Relaxed structures from a DFT study of AlMe3 adsorbed on AlN(10-10), with one F on each top Al and one H on each top N

They can include metastable forms and reference structures, such as a clean host or a free molecule. Learned potentials proposed many of the starting structures, and made any amorphous part.

A slab (Al49C3F12H21N48), relaxed in r2SCAN+rVV10 with the first 60 atoms held:
133
Lattice="10.556 0 0 -4.6852 8.7729 0 0 0 33" pbc="T T F"
F 1.662 0.183 5
F 4.399 1.645 5
F 7.137 3.107 5
F -0.681 4.57 5
F 2.057 6.031 5
F 4.794 7.494 5
H 8.136 1.237 5.637
H 0.318 2.699 5.636
H 3.056 4.161 5.636
H 5.794 5.623 5.637
H -2.025 7.085 5.637
H 0.713 8.548 5.637
Al 1.38 0.71 6.552
N 8.307 0.917 6.597
Al 4.118 2.172 6.552
N 0.489 2.379 6.597
Al 6.856 3.635 6.552
N 3.227 3.841 6.597
Al -0.963 5.097 6.552
N 5.964 5.304 6.597
Al 1.775 6.559 6.552
N -1.854 6.766 6.597
Al 4.513 8.021 6.552
N 0.884 8.228 6.597
Al 6.636 0.751 7.45
Al -1.182 2.213 7.45
Al 1.556 3.675 7.45
Al 4.294 5.137 7.45
Al -3.524 6.599 7.45
Al -0.787 8.061 7.45
N 3.015 0.944 7.467
N 5.753 2.406 7.467
N -2.066 3.868 7.467
N 0.672 5.33 7.467
N 3.41 6.792 7.467
N -4.408 8.254 7.467
N 6.924 0.213 9.236
N -0.894 1.675 9.236
N 1.843 3.137 9.236
N 4.581 4.599 9.236
N -3.237 6.062 9.236
N -0.499 7.524 9.236
Al 0 0 9.25
Al 2.738 1.462 9.25
Al 5.476 2.924 9.25
Al -2.342 4.386 9.25
Al 0.395 5.848 9.25
Al 3.133 7.311 9.25
Al 5.278 0.001 10.14
Al 8.015 1.463 10.14
Al 0.197 2.925 10.14
Al 2.935 4.387 10.14
Al 5.673 5.849 10.14
Al -2.146 7.311 10.14
N 1.646 0.213 10.15
N 4.383 1.675 10.15
N 7.121 3.137 10.151
N -0.697 4.6 10.151
N 2.041 6.062 10.15
N 4.779 7.524 10.15
Al 1.368 0.73 11.941
N 8.292 0.944 11.928
Al 4.106 2.194 11.939
N 0.476 2.405 11.929
Al 6.846 3.656 11.941
N 3.212 3.869 11.93
Al -0.975 5.118 11.94
N 5.95 5.329 11.929
Al 1.764 6.58 11.942
N -1.868 6.793 11.928
Al 4.502 8.043 11.94
N 0.87 8.255 11.93
Al 6.648 0.731 12.829
N 3.016 0.945 12.843
Al -1.171 2.193 12.828
N 5.751 2.406 12.843
Al 1.565 3.656 12.826
N -2.064 3.868 12.843
Al 4.305 5.119 12.826
N 0.671 5.33 12.845
Al -3.514 6.58 12.828
N 3.411 6.793 12.844
Al -0.777 8.041 12.828
N 6.147 8.253 12.843
Al 10.545 0.016 14.632
N 6.926 0.215 14.612
Al 2.726 1.478 14.627
N -0.892 1.672 14.606
Al 5.468 2.943 14.627
N 1.849 3.139 14.616
Al -2.349 4.405 14.632
N 4.576 4.596 14.615
Al 0.376 5.867 14.632
N -3.236 6.058 14.606
Al 3.128 7.337 14.632
N -0.502 7.523 14.611
N 1.662 0.184 15.469
Al 8.029 1.446 15.523
N 4.394 1.655 15.484
Al 0.208 2.895 15.527
N 7.136 3.108 15.47
Al 2.932 4.394 15.484
N -0.68 4.563 15.488
Al 5.692 5.824 15.527
N 2.048 6.048 15.466
Al -2.139 7.291 15.523
N 4.8 7.49 15.488
Al 0.604 8.752 15.521
H 1.486 0.501 16.43
H 6.971 3.43 16.43
H 1.895 6.337 16.442
H 4.251 1.922 16.463
H -0.819 4.875 16.46
H 4.617 7.779 16.46
F 0.556 2.291 17.04
F 6.001 5.199 17.04
F 8.32 0.965 17.083
F 3.156 3.975 17.125
F -1.9 6.781 17.083
F 0.86 8.272 17.087
H 0.365 5.851 17.971
H 3.144 7.343 17.966
H 0.183 4.141 18.464
H 4.67 6.548 18.458
C 0.713 5.076 18.663
C 3.598 6.624 18.658
Al 2.671 4.89 18.858
H 0.342 5.423 19.636
H 3.516 7.126 19.631
H 2.929 2.554 19.908
H 4.482 3.391 19.904
C 3.406 3.529 20.05
H 3.27 3.786 21.105

A slab (Al49C3F12H21N48), relaxed in r2SCAN+rVV10 with the first 60 atoms held:
133
Lattice="10.556 0 0 -4.6852 8.7729 0 0 0 33" pbc="T T F"
F 1.662 0.183 5
F 4.399 1.645 5
F 7.137 3.107 5
F -0.681 4.57 5
F 2.057 6.031 5
F 4.794 7.494 5
H 8.136 1.237 5.637
H 0.318 2.699 5.636
H 3.056 4.161 5.636
H 5.794 5.623 5.637
H -2.025 7.085 5.637
H 0.713 8.548 5.637
Al 1.38 0.71 6.552
N 8.307 0.917 6.597
Al 4.118 2.172 6.552
N 0.489 2.379 6.597
Al 6.856 3.635 6.552
N 3.227 3.841 6.597
Al -0.963 5.097 6.552
N 5.964 5.304 6.597
Al 1.775 6.559 6.552
N -1.854 6.766 6.597
Al 4.513 8.021 6.552
N 0.884 8.228 6.597
Al 6.636 0.751 7.45
Al -1.182 2.213 7.45
Al 1.556 3.675 7.45
Al 4.294 5.137 7.45
Al -3.524 6.599 7.45
Al -0.787 8.061 7.45
N 3.015 0.944 7.467
N 5.753 2.406 7.467
N -2.066 3.868 7.467
N 0.672 5.33 7.467
N 3.41 6.792 7.467
N -4.408 8.254 7.467
N 6.924 0.213 9.236
N -0.894 1.675 9.236
N 1.843 3.137 9.236
N 4.581 4.599 9.236
N -3.237 6.062 9.236
N -0.499 7.524 9.236
Al 0 0 9.25
Al 2.738 1.462 9.25
Al 5.476 2.924 9.25
Al -2.342 4.386 9.25
Al 0.395 5.848 9.25
Al 3.133 7.311 9.25
Al 5.278 0.001 10.14
Al 8.015 1.463 10.14
Al 0.197 2.925 10.14
Al 2.935 4.387 10.14
Al 5.673 5.849 10.14
Al -2.146 7.311 10.14
N 1.646 0.213 10.15
N 4.383 1.675 10.15
N 7.121 3.137 10.151
N -0.697 4.6 10.151
N 2.041 6.062 10.15
N 4.779 7.524 10.15
Al 1.369 0.732 11.942
N 8.293 0.944 11.928
Al 4.107 2.194 11.94
N 0.474 2.406 11.93
Al 6.844 3.655 11.941
N 3.212 3.868 11.928
Al -0.974 5.119 11.94
N 5.952 5.33 11.929
Al 1.766 6.58 11.941
N -1.869 6.793 11.93
Al 4.501 8.043 11.94
N 0.87 8.253 11.929
Al 6.647 0.731 12.828
N 3.016 0.945 12.845
Al -1.172 2.192 12.829
N 5.752 2.405 12.843
Al 1.567 3.655 12.829
N -2.064 3.869 12.844
Al 4.304 5.117 12.828
N 0.67 5.33 12.843
Al 7.04 6.58 12.827
N 3.412 6.793 12.843
Al -0.775 8.044 12.826
N 6.146 8.254 12.845
Al 10.537 0.018 14.632
N 6.925 0.209 14.606
Al 2.733 1.488 14.632
N 9.659 1.674 14.612
Al 5.464 2.94 14.632
N 1.846 3.139 14.612
Al 8.202 4.403 14.628
N 4.583 4.596 14.606
Al 0.388 5.867 14.628
N -3.231 6.064 14.616
Al 3.127 7.329 14.632
N -0.504 7.52 14.616
N 1.653 0.199 15.466
Al 8.022 1.442 15.524
N 4.404 1.641 15.489
Al 0.209 2.904 15.521
N 7.138 3.108 15.47
Al 2.949 4.37 15.523
N -0.686 4.58 15.484
Al 5.683 5.819 15.527
N 2.056 6.032 15.47
Al -2.149 7.318 15.484
N 4.795 7.487 15.489
Al 0.612 8.748 15.527
H 1.499 0.488 16.442
H 6.961 3.425 16.431
H 1.891 6.355 16.43
H 4.222 1.93 16.46
H -0.829 4.847 16.464
H 4.656 7.8 16.46
F 6.031 5.214 17.04
F 0.921 8.123 17.04
F 8.262 0.932 17.083
F 0.465 2.423 17.087
F 3.24 3.888 17.083
F -1.923 6.899 17.125
H 10.529 0 17.975
H 2.751 1.49 17.972
H 4.278 0.697 18.461
H 5.66 7.063 18.468
C 3.206 0.771 18.663
C 6.191 7.997 18.668
Al -2.407 7.81 18.861
H 3.125 1.272 19.637
H 5.821 8.344 19.641
H -2.148 5.471 19.906
H -0.595 6.307 19.9
C -1.67 6.446 20.049
H -1.803 6.701 21.104

A slab (Al49C3F12H21N48), relaxed in r2SCAN+rVV10 with the first 60 atoms held:
133
Lattice="10.556 0 0 -4.6852 8.7729 0 0 0 33" pbc="T T F"
F 1.662 0.183 5
F 4.399 1.645 5
F 7.137 3.107 5
F -0.681 4.57 5
F 2.057 6.031 5
F 4.794 7.494 5
H 8.136 1.237 5.637
H 0.318 2.699 5.636
H 3.056 4.161 5.636
H 5.794 5.623 5.637
H -2.025 7.085 5.637
H 0.713 8.548 5.637
Al 1.38 0.71 6.552
N 8.307 0.917 6.597
Al 4.118 2.172 6.552
N 0.489 2.379 6.597
Al 6.856 3.635 6.552
N 3.227 3.841 6.597
Al -0.963 5.097 6.552
N 5.964 5.304 6.597
Al 1.775 6.559 6.552
N -1.854 6.766 6.597
Al 4.513 8.021 6.552
N 0.884 8.228 6.597
Al 6.636 0.751 7.45
Al -1.182 2.213 7.45
Al 1.556 3.675 7.45
Al 4.294 5.137 7.45
Al -3.524 6.599 7.45
Al -0.787 8.061 7.45
N 3.015 0.944 7.467
N 5.753 2.406 7.467
N -2.066 3.868 7.467
N 0.672 5.33 7.467
N 3.41 6.792 7.467
N -4.408 8.254 7.467
N 6.924 0.213 9.236
N -0.894 1.675 9.236
N 1.843 3.137 9.236
N 4.581 4.599 9.236
N -3.237 6.062 9.236
N -0.499 7.524 9.236
Al 0 0 9.25
Al 2.738 1.462 9.25
Al 5.476 2.924 9.25
Al -2.342 4.386 9.25
Al 0.395 5.848 9.25
Al 3.133 7.311 9.25
Al 5.278 0.001 10.14
Al 8.015 1.463 10.14
Al 0.197 2.925 10.14
Al 2.935 4.387 10.14
Al 5.673 5.849 10.14
Al -2.146 7.311 10.14
N 1.646 0.213 10.15
N 4.383 1.675 10.15
N 7.121 3.137 10.151
N -0.697 4.6 10.151
N 2.041 6.062 10.15
N 4.779 7.524 10.15
Al 1.367 0.734 11.938
N 8.294 0.944 11.929
Al 4.105 2.195 11.939
N 0.475 2.408 11.932
Al 6.844 3.658 11.94
N 3.212 3.868 11.932
Al -0.975 5.117 11.939
N 5.947 5.33 11.934
Al 1.764 6.579 11.938
N -1.87 6.792 11.928
Al 4.503 8.041 11.938
N 0.87 8.255 11.929
Al 6.647 0.736 12.826
N 3.011 0.946 12.842
Al -1.172 2.196 12.829
N 5.752 2.41 12.838
Al 1.57 3.656 12.837
N -2.067 3.87 12.846
Al 4.302 5.111 12.844
N 0.671 5.327 12.837
Al -3.515 6.579 12.829
N 3.413 6.789 12.836
Al -0.78 8.044 12.824
N -4.407 8.255 12.842
Al -0.012 0.023 14.623
N 6.93 0.214 14.606
Al 2.725 1.484 14.628
N -0.893 1.678 14.614
Al 5.469 2.939 14.626
N 1.846 3.141 14.627
Al 8.2 4.404 14.633
N 4.575 4.593 14.639
Al 0.381 5.869 14.614
N 7.318 6.061 14.615
Al 3.124 7.334 14.612
N -0.507 7.519 14.602
N 4.4 1.631 15.449
N 1.656 0.187 15.482
Al 8.024 1.443 15.529
Al 0.205 2.908 15.523
N 7.139 3.111 15.477
N -0.682 4.577 15.481
Al 5.683 5.836 15.523
N 2.044 6.059 15.455
Al -2.134 7.292 15.522
N 4.791 7.5 15.468
Al 0.609 8.741 15.506
Al 2.932 4.376 15.595
H 1.484 0.497 16.445
H 4.373 1.902 16.437
H -0.855 4.902 16.439
H 1.862 6.398 16.405
H 4.617 7.827 16.425
H 6.929 3.358 16.453
F 8.35 0.894 17.069
F 0.5 2.408 17.091
F 5.939 5.395 17.112
F -1.852 6.779 17.082
F 0.869 8.198 17.062
C 3.093 3.992 17.53
H 2.953 2.919 17.707
F 5.645 2.454 17.861
H 4.064 4.38 17.86
H 2.313 4.485 18.116
H 3.399 0.421 18.54
Al 4.598 2.61 19.191
C 3.448 1.061 19.427
H 2.425 1.338 19.698
H 5.603 4.792 20.036
H 3.821 0.418 20.231
C 5.091 3.946 20.5
H 4.222 4.335 21.037
H 5.767 3.533 21.255
